Relaxed structures: amorphous Si51B40Al9 oxide

A learned potential made each cell by melting and quenching, and DFT then relaxed it at 0 K.

A cell of the glass, with its volume free (Al3B15O65Si19), relaxed in r2SCAN+rVV10:
102
Lattice="11.0924 0 0 0 11.0924 0 0 0 11.0924" pbc="T T T"
O 1.57 3.119 0.083
Si 3.263 7.885 0.218
O 0.613 0.653 0.325
O 6.037 5.285 0.338
O 9.058 3.244 0.582
O 5.081 11.091 0.558
Si 2.657 4.009 0.875
O 8.15 1.163 1.29
B 9.178 2.071 1.254
O 8.853 7.245 1.334
B 5.673 10.336 1.521
B 0.11 0.758 1.572
O 7.016 10.194 1.592
O 3.658 2.973 1.674
O 3.4 7.625 1.822
B 8.104 10.964 1.785
O 10.358 1.802 1.9
O 1.834 4.906 1.921
Si 6.16 5.515 1.938
O 5.876 7.069 2.288
B 4.796 3.195 2.38
O 4.94 9.598 2.426
O 9.131 10.351 2.435
O 7.664 5.281 2.519
O 0.33 10.902 2.535
O 5.144 4.511 2.685
Si 4.665 8.044 2.737
O 5.598 2.171 2.796
Si 8.711 6.495 2.751
Al 0.9 5.494 3.199
B 10.217 10.682 3.182
O 10.132 5.849 3.279
O 1.475 6.858 4.022
O 8.203 7.461 3.974
Si 6.153 1.879 4.305
O 4.461 7.809 4.327
O 6.744 0.39 4.397
O 10.105 10.774 4.526
O 0.435 4.32 4.561
O 7.301 2.941 4.756
O 11.074 1.783 4.943
Al 10.097 5.291 5.052
B 1.585 7.635 5.096
B 10.974 0.457 5.249
O 4.873 2.177 5.237
B 7.912 7.91 5.217
O 0.977 8.894 5.16
O 2.394 2.817 5.404
Si 0.826 3.033 5.508
O 6.657 8.628 5.453
O 8.661 4.635 5.604
B 7.563 3.869 5.723
Si 5.228 7.719 5.747
Al 6.856 10.532 5.846
O 10.644 6.551 6.069
O 2.476 7.337 6.133
B 1.266 9.786 6.168
O 0.674 11.014 6.226
Si 3.751 2.656 6.264
O 5.645 6.254 6.255
O 8.641 7.821 6.327
B 9.947 7.501 6.691
O 6.75 4.03 6.843
B 3.023 8.424 6.773
O 8.282 10.626 6.797
O 5.559 11.009 6.816
O 4.121 4.12 6.869
O 4.389 8.456 6.91
O 0.326 3.44 6.997
O 2.275 9.528 7.07
Si 5.469 4.935 7.245
O 3.543 1.515 7.393
O 9.752 1.544 7.558
O 10.483 8.199 7.727
Si 4.814 0.666 7.987
Si 8.849 0.293 8.071
Si 10.756 2.611 8.234
O 5.646 1.89 8.719
O 5.354 5.348 8.817
O 9.755 10.413 9.001
O 7.761 0.917 9.092
O 0.812 1.827 9.05
Si 10.102 8.866 9.15
O 4.472 10.638 9.095
B 6.922 1.998 9.158
O 9.937 3.616 9.195
O 7.342 3.199 9.66
O 8.9 8.026 9.88
O 0.335 8.677 10.075
Si 8.704 3.857 10.222
Si 4.861 5.612 10.344
O 8.5 5.45 10.398
O 2.949 1.017 10.476
Si 1.487 1.663 10.501
O 4.494 7.198 10.497
B 0.664 7.455 10.604
Si 3.895 10.818 10.582
O 3.56 4.771 10.837
O 10.809 6.51 10.891
Si 9.209 6.798 10.896
O 1.936 7.118 10.859
O 3.149 9.455 11.007

A cell of the glass, with its volume free (Al4B14O63Si18), relaxed in r2SCAN+rVV10:
99
Lattice="11.0794 0 0 0 11.0794 0 0 0 11.0794" pbc="T T T"
Si 4.806 0.867 0.048
O 3.71 2.044 0.014
B 0.967 9.229 0.025
O 1.924 3.946 0.119
O 6.855 4.152 0.282
Si 1.158 5.33 0.303
B 3.282 9.786 0.276
O 10.917 8.612 0.537
B 9.602 5.552 0.646
O 6.182 1.354 0.658
O 2.06 9.452 0.799
O 9.927 10.73 0.816
O 4.098 10.703 0.862
O 1.98 6.506 1.047
B 9.849 9.363 0.966
O 10.807 5.19 1.135
O 8.722 6.416 1.153
Al 6.871 2.782 1.358
O 8.815 8.74 1.589
O 0.183 1.305 1.821
B 10.193 0.461 1.905
O 8.534 2.629 1.906
B 8.882 7.443 2.056
B 2.308 6.497 2.391
O 1.826 3.156 2.837
O 5.86 3.213 2.808
B 9.071 3.389 2.912
O 2.74 5.326 2.935
O 9.495 0.269 3.063
Si 0.526 2.239 3.122
O 2.173 7.629 3.142
O 10.348 3.2 3.398
O 9.1 7.178 3.352
O 8.373 4.388 3.508
B 2.292 4.197 3.575
B 5.501 2.483 3.973
O 4.524 1.527 4.053
Al 6.798 4.302 4.098
O 0.048 8.608 4.307
O 0.758 1.309 4.411
Si 9.004 11.032 4.549
Si 1.5 7.937 4.59
Si 9.595 8.138 4.555
O 6.161 5.727 4.739
O 8.687 9.456 4.679
O 7.626 0.733 4.892
O 2.312 4.169 4.946
O 6.19 2.941 5.045
B 4.315 0.902 5.267
O 1.209 6.544 5.386
O 3.136 0.279 5.532
O 3.757 6.399 5.491
O 2.377 8.91 5.529
B 0.087 1.261 5.606
O 10.076 0.391 5.691
Si 2.417 5.546 5.825
O 9.464 7.297 5.913
Si 5.274 6.058 6.016
O 5.27 0.835 6.237
Si 6.873 0.905 6.318
Si 2.73 10.139 6.498
O 0.451 1.994 6.654
O 5.917 7.225 6.906
O 4.967 4.809 7.087
O 7.185 10.566 7.127
O 7.488 2.06 7.251
O 2.381 5.192 7.407
O 1.42 10.545 7.374
Si 9.543 7.618 7.471
O 3.893 9.786 7.586
O 10.589 8.822 7.792
O 8.145 8.186 8.037
Si 3.813 5.085 8.231
O 9.863 6.211 8.161
Al 0.35 2.165 8.333
Si 7.452 9.591 8.343
Si 0.313 10.059 8.419
B 7.875 2.517 8.461
Al 5.815 7.08 8.626
O 10.476 0.398 8.731
O 10.598 3.648 8.66
O 7.592 3.791 8.818
O 4.222 6.454 8.983
O 5.998 8.994 8.973
Si 4.563 9.903 9.037
B 9.124 0.458 9.179
O 3.685 3.836 9.232
Si 10.441 5.123 9.164
O 8.606 1.698 9.314
O 1.717 2.029 9.35
O 8.426 10.382 9.39
O 5.007 0.284 9.567
O 6.95 6.223 9.606
O 0.963 9.667 9.813
O 0.621 5.807 9.916
Si 7.469 4.807 10.071
Si 2.732 2.944 10.192
O 3.655 9.191 10.161
O 9.215 5.049 10.419

A cell of the glass, with its volume free (Al3B15O65Si19), relaxed in r2SCAN+rVV10:
102
Lattice="11.5203 0 0 0 11.5203 0 0 0 11.5203" pbc="T T T"
O 7.058 1.606 0.282
B 8.291 5.364 0.313
O 1.545 1.423 0.39
Si 10.913 4.223 0.407
Si 7.416 0.05 0.542
B 2.746 0.733 0.483
O 9.345 4.546 0.515
O 10.915 0.364 0.582
B 0.25 1.558 0.639
O 2.577 4.329 0.573
B 5.884 2.161 0.725
O 11.098 2.682 0.912
O 0.662 9.611 0.876
B 7.661 7.625 0.963
Al 5.387 9.326 1.104
O 8.036 6.353 1.25
O 6.189 10.825 1.212
O 0.283 5.275 1.278
O 8.721 11.493 1.522
O 3.399 0.743 1.654
B 9.948 0.374 1.838
Si 1.771 4.909 1.874
O 6.752 8.198 1.879
O 3.932 9.205 1.976
O 5.543 2.117 2.057
B 0.402 9.12 2.13
O 2.668 6.11 2.472
O 10.618 9.103 2.545
O 5.265 6.559 2.574
Si 4.291 1.433 2.823
O 10.55 0.733 2.922
B 6.354 7.261 2.917
O 1.417 8.682 2.886
O 1.482 3.93 3.096
Si 2.945 9.072 3.22
Si 3.902 6.417 3.463
O 3.441 2.454 3.715
O 4.813 0.343 3.913
B 10.182 9.192 3.856
O 8.826 9.126 4.009
O 7.003 7.244 4.096
O 3.553 7.855 4.14
O 2.904 10.455 4.06
Si 2.042 3.022 4.332
Al 10.76 1.501 4.529
O 4.275 5.31 4.553
B 4.057 10.977 4.605
O 0.916 1.967 4.651
O 9.544 2.692 4.777
Si 7.663 8.507 4.927
O 11.057 9.353 4.875
O 6.464 9.574 5.103
O 10.535 0.27 5.713
O 2.465 3.891 5.666
O 4.432 10.466 5.828
B 5.326 9.431 5.86
Al 8.754 3.499 5.993
Si 3.729 4.846 6.017
Si 11.097 10.391 6.153
O 8.216 8.078 6.369
O 5.092 8.28 6.547
O 9.456 4.95 6.552
O 7.32 3.094 6.835
O 4.887 4.087 6.842
O 3.344 6.206 6.796
O 1.075 10.475 6.75
O 2.506 8.638 7.112
Si 3.785 7.667 7.319
O 10.121 9.778 7.302
B 2.135 9.923 7.376
Si 9.211 8.495 7.581
Si 6.179 3.753 7.756
O 10.172 7.229 7.812
Si 10.027 5.62 7.873
O 11.51 5.073 8.224
O 2.785 10.656 8.375
O 6.779 5.095 8.488
O 4.255 7.548 8.849
O 8.328 8.847 8.905
O 5.765 2.804 9.043
O 9.062 5.342 9.165
B 0.561 4.864 9.435
B 7.739 5.214 9.449
O 1.809 5.32 9.687
O 4.115 4.268 9.876
Si 2.444 10.51 9.937
B 5.007 3.254 10.088
O 0.848 10.834 10.114
O 11.372 4.186 10.393
Si 3.973 7.94 10.383
O 2.722 8.995 10.418
Si 8.537 9.445 10.375
O 7.791 10.846 10.644
Si 3.031 5.108 10.73
O 10.104 9.698 10.699
O 7.402 5.242 10.792
O 3.217 0.042 10.916
O 5.249 8.608 11.073
O 3.558 6.571 11.154
Si 11.372 10.431 11.286
O 5.035 2.764 11.372
O 8.097 8.31 11.435

A cell of the glass, with its volume free (Al3B15O65Si19), relaxed in r2SCAN+rVV10:
102
Lattice="11.0781 0 0 0 11.0781 0 0 0 11.0781" pbc="T T T"
O 4.976 5.102 0.037
O 8.408 9.516 0.085
B 0.202 5.419 0.25
O 1.404 9.961 0.377
Si 0.698 0.316 0.462
O 9.83 2.701 0.523
O 10.249 6.246 0.6
O 1.482 5.518 0.73
O 7.696 1.083 0.812
B 9.456 9.691 0.912
O 10.085 11.06 0.888
Si 6.092 0.81 1.01
Si 9.159 1.455 1.252
B 2.175 6.517 1.372
O 3.763 9.217 1.376
O 1.224 1.29 1.581
Si 4.572 5.162 1.619
O 1.597 7.733 1.592
O 9.996 8.736 1.66
Si 2.169 9.241 1.655
O 3.456 6.326 1.791
Si 9.796 7.097 1.89
O 5.931 10.541 1.886
O 5.619 2.002 1.972
O 8.264 6.766 2.24
O 6.016 8.006 2.185
O 3.916 3.842 2.276
O 5.947 5.452 2.415
Si 5.057 9.275 2.355
O 9.465 1.671 2.816
Si 6.775 6.763 2.872
Si 4.551 2.555 3.041
O 1.849 10.106 2.975
Al 1.904 0.766 3.108
O 10.733 6.648 3.1
O 3.404 1.514 3.453
B 10.173 0.813 3.621
O 9.844 10.647 3.804
O 4.555 9.351 3.896
O 0.394 1.369 4.112
O 5.389 3.023 4.361
O 6.768 6.75 4.492
B 0.4 2.687 4.664
O 1.592 3.325 4.732
Si 10.82 6.79 4.707
O 3.538 7.404 4.845
B 3.831 8.76 4.888
O 10.311 3.22 5.011
O 7.952 8.715 5.018
O 1.173 6.189 5.127
Al 9.477 9.525 5.097
O 7.822 3.918 5.174
O 10.665 8.28 5.196
O 9.651 5.808 5.273
B 7.366 7.58 5.423
Si 6.479 3.086 5.527
O 3.249 4.803 5.598
B 2.505 3.667 5.686
Si 9.302 4.307 5.698
Si 2.662 6.332 5.69
O 3.423 9.533 5.949
O 6.82 1.594 6.071
O 9.588 10.594 6.436
O 2.604 2.812 6.757
O 5.863 3.908 6.823
O 7.296 7.175 6.768
O 8.811 2.062 7.224
B 7.539 1.519 7.267
O 9.553 4.253 7.323
O 2.615 6.679 7.26
O 5.151 8.402 7.443
Si 3.973 9.515 7.479
O 0.439 0.75 7.777
B 5.01 3.72 7.823
Si 10.411 10.609 7.767
B 3.114 2.285 7.879
B 9.323 3.077 7.984
Si 6.485 7.745 8.038
O 0.2 9.237 8.023
O 4.453 10.92 7.999
O 4.502 2.403 8.153
O 6.99 1.145 8.42
O 2.846 8.975 8.516
O 4.482 4.668 8.597
Si 2.436 7.426 8.674
O 2.375 1.697 8.837
O 7.298 8.908 8.836
B 1.129 1.135 8.876
B 10.998 8.205 8.872
Al 5.383 0.899 8.952
O 9.378 10.645 9.039
O 6.074 6.634 9.165
O 0.901 7.303 9.2
O 9.559 2.875 9.301
O 9.754 8.081 9.44
Si 8.662 9.293 9.564
Si 4.767 5.825 9.691
O 3.428 6.732 9.754
O 0.567 0.976 10.105
B 10.13 3.365 10.428
O 11.002 4.396 10.448
O 5.361 0.797 10.669

A cell of the glass, with its volume free (Al3B15O65Si19), relaxed in r2SCAN+rVV10:
102
Lattice="11.5649 0 0 0 11.5649 0 0 0 11.5649" pbc="T T T"
O 11.472 1.535 0.035
Si 7.675 2.463 0.2
O 3.792 9.25 0.245
Si 0.452 5.086 0.3
O 4.007 6.927 0.556
O 6.88 3.689 0.903
B 4.319 8.21 0.922
O 3.507 0.218 1.032
B 10.92 9.655 1.02
Si 7.621 5.127 1.08
O 9.616 9.258 1.112
O 8.369 1.549 1.327
Si 11.353 1.416 1.652
O 6.654 6.209 1.706
B 8.888 0.383 1.797
O 9.017 4.826 1.847
B 8.507 9.551 1.841
O 0.077 5.202 1.876
O 0.291 9.296 1.946
O 10.239 0.285 2.031
O 5.168 8.394 1.977
O 8.108 10.854 2.057
O 1.19 0.965 2.235
O 10.798 2.81 2.215
O 7.749 8.532 2.29
Si 2.728 0.475 2.411
Si 10.411 4.345 2.526
Si 6.469 7.603 2.503
O 3.462 1.66 3.216
B 0.179 8.719 3.181
O 2.643 10.624 3.201
O 10.632 8.002 3.553
O 6.361 7.192 4.047
O 10.202 4.472 4.097
O 1.201 8.902 4.079
B 2.127 9.901 4.232
O 7.623 4.812 4.561
Al 3.113 2.073 4.818
O 8.8 2.39 5.144
Si 8.961 4.002 5.069
Si 7.277 6.319 5.064
Si 10.2 7.722 5.111
O 8.688 7.126 5.232
O 1.882 3.199 5.333
O 1.349 0.931 5.444
O 2.529 10.161 5.524
B 0.953 2.285 5.7
O 11.31 6.739 5.744
O 10.229 9.183 5.814
O 3.803 1.004 5.985
Si 2.533 0.042 6.244
Al 9.729 1.489 6.301
O 11.29 2.472 6.26
O 6.285 6.19 6.341
O 9.602 11.376 6.385
O 9.35 4.536 6.519
B 9.383 10.048 6.453
B 5.483 7.118 6.952
O 4.14 6.932 7.096
O 8.309 9.539 7.153
Si 0.211 6.384 7.257
O 6.042 8.256 7.458
Al 10.54 3.82 7.55
O 0.36 4.835 7.616
O 1.567 7.165 7.579
O 2.136 11.46 7.781
O 9.734 2.182 8.036
Si 3.025 7.483 8.138
Si 7.513 8.493 8.073
O 10.531 6.991 8.161
O 8.179 7.029 8.346
B 9.356 6.383 8.421
O 3.076 9.073 8.417
O 9.363 5.018 8.898
Si 2.15 10.302 8.903
B 10.55 1.664 9.03
O 0.595 9.849 9.115
O 10.611 0.379 9.365
O 11.396 2.652 9.547
O 3.301 6.727 9.545
O 7.243 9.188 9.516
O 9.512 9.688 9.785
B 8.196 10.012 10.02
Si 10.922 10.466 9.952
O 3.401 2.261 10.208
O 2.777 10.957 10.225
Si 9.222 4.734 10.495
B 3.537 3.405 10.609
O 7.823 11.158 10.673
B 6.574 0.2 10.821
O 8.848 3.166 10.814
O 6.615 1.567 10.943
B 0.302 2.588 10.856
O 5.41 11.081 10.869
O 3.72 4.623 11.037
O 10.643 5.25 11.048
Si 3.136 6.155 11.02
O 8.052 5.636 11.147
O 1.008 3.618 11.416
Si 3.89 10.813 11.375
O 1.579 6.156 11.472
O 11.373 10.347 11.497
